Relaxed surfaces of Sc3SiTe2 (I4/mmm)

Miller indices refer to the conventional cell with roughly a = 4.1 Å, c = 17.3 Å. A slab's termination, or an adsorbate's site, needn't be the most stable one. Unless it was free, the lattice is the bulk crystal's, which may come from another functional.

A (001) slab (6 Sc, 2 Si and 4 Te atoms), relaxed in r2SCAN:
12
Lattice="4.0403 0 0 0 4.0403 0 0 0 29.8575" pbc="T T F"
Te 0 0 7.349
Sc 2.02 2.02 7.985
Sc 0 0 10.48
Si 2.02 2.02 10.522
Sc 2.02 2.02 13.103
Te 0 0 13.541
Te 2.02 2.02 16.317
Sc 0 0 16.755
Si 0 0 19.335
Sc 2.02 2.02 19.377
Sc 0 0 21.872
Te 2.02 2.02 22.509

A (110) slab (15 Sc, 5 Si and 10 Te atoms), relaxed in r2SCAN:
30
Lattice="5.7138 0 0 -2.8569 8.8613 0 0 0 26.3277" pbc="T T F"
Te 0 2.969 7.209
Te 2.857 5.892 7.209
Si 2.857 0 7.526
Sc 2.857 2.573 7.556
Sc 0 6.288 7.556
Sc 0 0 7.807
Sc 0 2.598 10.262
Te 2.857 3.08 10.312
Te 0 5.781 10.312
Sc 2.857 6.263 10.262
Si 0 0 10.418
Sc 2.857 0 10.379
Sc 0 0 13.164
Si 2.857 0 13.164
Sc 2.857 2.594 13.164
Te 0 3.044 13.164
Te 2.857 5.817 13.164
Sc 0 6.267 13.164
Si 0 0 15.91
Sc 2.857 0 15.948
Te 2.857 3.08 16.016
Te 0 5.781 16.016
Sc 0 2.598 16.065
Sc 2.857 6.263 16.065
Sc 0 0 18.52
Si 2.857 0 18.802
Sc 2.857 2.573 18.772
Sc 0 6.288 18.772
Te 0 2.969 19.119
Te 2.857 5.892 19.119

A (114) slab (15 Sc, 5 Si and 10 Te atoms), relaxed in r2SCAN:
30
Lattice="5.7138 0 0 2.8569 10.5438 0 0 0 27.8078" pbc="T T F"
Te 2.857 2.188 7.351
Sc 5.714 2.406 7.906
Si 5.714 4.469 9.302
Sc 2.857 4.275 9.506
Te 5.714 0.28 9.718
Sc 2.857 0.85 10.042
Te 2.857 6.966 10.642
Sc 5.714 6.538 10.779
Sc 5.714 2.795 11.602
Si 2.857 2.817 11.676
Te 5.714 9.307 12.102
Sc 2.857 9.669 12.381
Sc 2.857 5.036 13.019
Te 5.714 5.321 13.295
Sc 2.857 1.254 13.904
Si 5.714 1.254 13.904
Te 2.857 7.732 14.513
Sc 5.714 8.016 14.789
Sc 5.714 3.384 15.427
Te 2.857 3.745 15.706
Si 5.714 10.235 16.131
Sc 2.857 10.257 16.206
Sc 2.857 6.515 17.029
Te 5.714 6.087 17.166
Sc 2.857 1.659 17.766
Te 5.714 2.229 18.089
Sc 5.714 8.777 18.302
Si 2.857 8.584 18.506
Sc 5.714 0.103 19.902
Te 2.857 0.321 20.457

A (112) slab (15 Sc, 5 Si and 10 Te atoms), relaxed in r2SCAN:
30
Lattice="5.7138 0 0 0 9.3105 0 0 0 27.647" pbc="T T F"
Te 0 4.988 7.233
Sc 2.857 5.337 7.694
Si 2.857 7.674 8.53
Sc 0 7.539 8.767
Te 0 1.163 9.137
Sc 2.857 0.755 9.381
Te 2.857 3.79 10.055
Sc 0 4.24 10.187
Si 0 6.655 11.225
Sc 2.857 6.687 11.198
Sc 0 9.171 11.922
Te 2.857 0.281 12.13
Te 0 2.92 12.821
Sc 2.857 3.358 12.957
Sc 0 5.804 13.823
Si 2.857 5.804 13.823
Sc 2.857 8.25 14.69
Te 0 8.688 14.826
Te 2.857 2.016 15.517
Sc 0 2.436 15.725
Sc 2.857 4.921 16.449
Si 0 4.953 16.422
Sc 0 7.367 17.46
Te 2.857 7.818 17.592
Sc 2.857 1.542 18.266
Te 0 1.135 18.51
Sc 0 4.069 18.88
Si 2.857 3.934 19.117
Sc 2.857 6.271 19.953
Te 0 6.62 20.414
